Relaxed structures from a DFT study of CH2C(CH2)C(CH)CH adsorbed on Ru/Si-terminated CsCl-type RuSi(110)

They can include metastable forms and reference structures, such as a clean host or a free molecule. Learned potentials proposed many of the starting structures, and made any amorphous part.

A slab (C6H6Ru32Si32), relaxed in rev-vdW-DF2 with the first 32 atoms held:
76
Lattice="10.1525 0 0 -3.3842 9.5719 0 0 0 25" pbc="T T F"
Ru 0.846 1.196 6
Si 3.384 1.196 6
Ru 5.922 1.196 6
Si 8.46 1.196 6
Si 0 3.59 6
Ru 2.538 3.59 6
Si 5.076 3.59 6
Ru 7.614 3.59 6
Ru -0.846 5.982 6
Si 1.692 5.982 6
Ru 4.23 5.982 6
Si 6.768 5.982 6
Si -1.692 8.375 6
Ru 0.846 8.375 6
Si 3.384 8.375 6
Ru 5.922 8.375 6
Si 0 0 8.072
Ru 2.538 0 8.072
Si 5.076 0 8.072
Ru 7.614 0 8.072
Ru -0.846 2.393 8.072
Si 1.692 2.393 8.072
Ru 4.23 2.393 8.072
Si 6.768 2.393 8.072
Si -1.692 4.786 8.072
Ru 0.846 4.786 8.072
Si 3.384 4.786 8.072
Ru 5.922 4.786 8.072
Ru -2.538 7.179 8.072
Si 0 7.179 8.072
Ru 2.538 7.179 8.072
Si 5.076 7.179 8.072
Ru 0.847 1.179 10.075
Ru 5.876 1.223 10.094
Si 8.476 1.202 10.145
Ru 2.551 3.563 10.089
Ru 7.577 3.612 10.135
Ru -0.846 5.976 10.055
Ru 5.913 8.348 10.143
Ru 0.854 8.375 10.098
Si 3.378 1.181 10.181
Si 0.003 3.584 10.156
Si 5.083 3.581 10.215
Ru 4.293 5.922 10.233
Si 1.687 6.015 10.185
Si 6.79 5.997 10.204
Si -1.683 8.371 10.169
Si 3.348 8.414 10.178
Ru 2.523 0.005 12.115
Ru 7.596 0.103 12.097
Ru -0.813 2.381 12.101
Si 3.272 4.666 12.147
Ru 0.805 4.789 12.071
Ru -2.407 7.127 12.131
Si 1.687 2.379 12.248
Ru 4.254 2.43 12.23
Si 6.817 2.367 12.181
Ru 2.506 7.186 12.182
Si 4.932 7.452 12.222
Si 0.009 0.023 12.275
Si -1.614 4.763 12.253
Si 0.015 7.19 12.302
Si 1.683 9.534 12.282
Ru 6.083 4.673 12.42
C 5.708 6.499 13.591
C 3.284 5.759 13.694
C 4.713 5.525 14.017
H 6.531 6.81 14.259
C 4.328 3.013 14.403
C 5.199 4.201 14.411
C 6.625 4.1 14.524
H 2.59 5.494 14.501
H 7.046 3.115 14.745
H 3.313 3.207 14.764
H 4.771 2.158 14.927
H 7.198 4.926 14.952

A slab (C6H6Ru32Si32), relaxed in rev-vdW-DF2 with the first 32 atoms held:
76
Lattice="10.1525 0 0 -3.3842 9.5719 0 0 0 25" pbc="T T F"
Ru 0.846 1.196 6
Si 3.384 1.196 6
Ru 5.922 1.196 6
Si 8.46 1.196 6
Si 0 3.59 6
Ru 2.538 3.59 6
Si 5.076 3.59 6
Ru 7.614 3.59 6
Ru -0.846 5.982 6
Si 1.692 5.982 6
Ru 4.23 5.982 6
Si 6.768 5.982 6
Si -1.692 8.375 6
Ru 0.846 8.375 6
Si 3.384 8.375 6
Ru 5.922 8.375 6
Si 0 0 8.072
Ru 2.538 0 8.072
Si 5.076 0 8.072
Ru 7.614 0 8.072
Ru -0.846 2.393 8.072
Si 1.692 2.393 8.072
Ru 4.23 2.393 8.072
Si 6.768 2.393 8.072
Si -1.692 4.786 8.072
Ru 0.846 4.786 8.072
Si 3.384 4.786 8.072
Ru 5.922 4.786 8.072
Ru -2.538 7.179 8.072
Si 0 7.179 8.072
Ru 2.538 7.179 8.072
Si 5.076 7.179 8.072
Ru 0.879 1.214 10.028
Ru 5.901 8.351 10.027
Si 0.01 3.602 10.149
Ru 2.539 3.61 10.062
Si 5.042 3.616 10.146
Ru 4.193 5.999 10.077
Ru 0.842 8.373 10.082
Si 3.377 1.187 10.161
Ru 5.958 1.205 10.152
Si 8.481 1.152 10.162
Ru 7.621 3.589 10.179
Ru -0.856 5.959 10.165
Si 1.695 5.982 10.189
Si 6.746 6.011 10.158
Si -1.723 8.403 10.2
Si 3.385 8.374 10.193
Ru -0.654 2.22 12.117
Ru 4.194 2.4 12.1
Ru 0.941 4.676 12.137
Ru 5.819 4.873 12.104
Ru 2.495 7.209 12.137
Ru -0.826 9.546 12.145
Ru 4.395 9.5 12.145
Si 5.101 0.021 12.229
Si 0.004 7.149 12.206
Ru 7.585 7.251 12.152
Si 1.735 2.253 12.25
Si 6.58 2.588 12.287
Si 3.356 4.801 12.259
Si 8.223 4.914 12.342
Si 5.108 7.238 12.272
Si 0.177 0.02 13.051
C 7.79 1.894 13.518
C -0.918 3.901 13.565
H 7.523 0.929 14.032
C 8.903 2.597 14.127
H -0.051 4.382 14.088
C 9.99 0.426 14.937
C -0.374 1.912 15.125
H 5.712 9.419 15.23
H 0.662 0.075 15.575
C 0.26 2.616 16.08
H 0.091 3.686 16.213
H 0.958 2.135 16.765

A slab (C6H6Ru32Si32), relaxed in rev-vdW-DF2 with the first 32 atoms held:
76
Lattice="10.1525 0 0 -3.3842 9.5719 0 0 0 25" pbc="T T F"
Ru 0.846 1.196 6
Si 3.384 1.196 6
Ru 5.922 1.196 6
Si 8.46 1.196 6
Si 0 3.59 6
Ru 2.538 3.59 6
Si 5.076 3.59 6
Ru 7.614 3.59 6
Ru -0.846 5.982 6
Si 1.692 5.982 6
Ru 4.23 5.982 6
Si 6.768 5.982 6
Si -1.692 8.375 6
Ru 0.846 8.375 6
Si 3.384 8.375 6
Ru 5.922 8.375 6
Si 0 0 8.072
Ru 2.538 0 8.072
Si 5.076 0 8.072
Ru 7.614 0 8.072
Ru -0.846 2.393 8.072
Si 1.692 2.393 8.072
Ru 4.23 2.393 8.072
Si 6.768 2.393 8.072
Si -1.692 4.786 8.072
Ru 0.846 4.786 8.072
Si 3.384 4.786 8.072
Ru 5.922 4.786 8.072
Ru -2.538 7.179 8.072
Si 0 7.179 8.072
Ru 2.538 7.179 8.072
Si 5.076 7.179 8.072
Ru 0.847 1.195 9.985
Ru 2.559 3.623 10.032
Ru 5.898 8.345 10.032
Ru 4.199 6.005 10.076
Si 6.741 6.005 10.15
Ru 0.821 8.393 10.095
Si 3.333 1.215 10.193
Ru 5.954 1.205 10.152
Si 8.472 1.152 10.153
Si 0.046 3.594 10.153
Si 5.046 3.607 10.15
Ru 7.636 3.575 10.19
Ru -0.842 5.95 10.151
Si 1.695 5.984 10.186
Si -1.726 8.418 10.193
Si 3.383 8.372 10.185
Ru -0.587 2.21 12.083
Ru 4.194 2.392 12.128
Ru 0.968 4.655 12.145
Ru 5.812 4.864 12.105
Ru -2.549 7.212 12.127
Ru 2.486 7.216 12.125
Ru 4.395 9.501 12.144
Ru 2.479 0.041 12.156
Si 5.057 0 12.217
Si -0.007 7.196 12.216
Si 6.585 2.584 12.313
Si 3.345 4.743 12.261
Si 8.22 4.894 12.312
Si 5.104 7.231 12.26
Si 1.814 2.34 12.927
Si -3.294 9.473 12.927
C 7.854 1.901 13.508
C -0.868 3.926 13.509
H 7.591 0.944 14.033
H -0.054 4.494 14.035
C 9.007 2.604 14.077
C -0.067 1.841 14.733
C 9.987 0.392 14.886
C 1.267 2.417 14.887
H 1.312 3.474 15.173
H 5.622 9.568 15.172
H 1.934 1.813 15.509
H -2.757 9.536 15.508
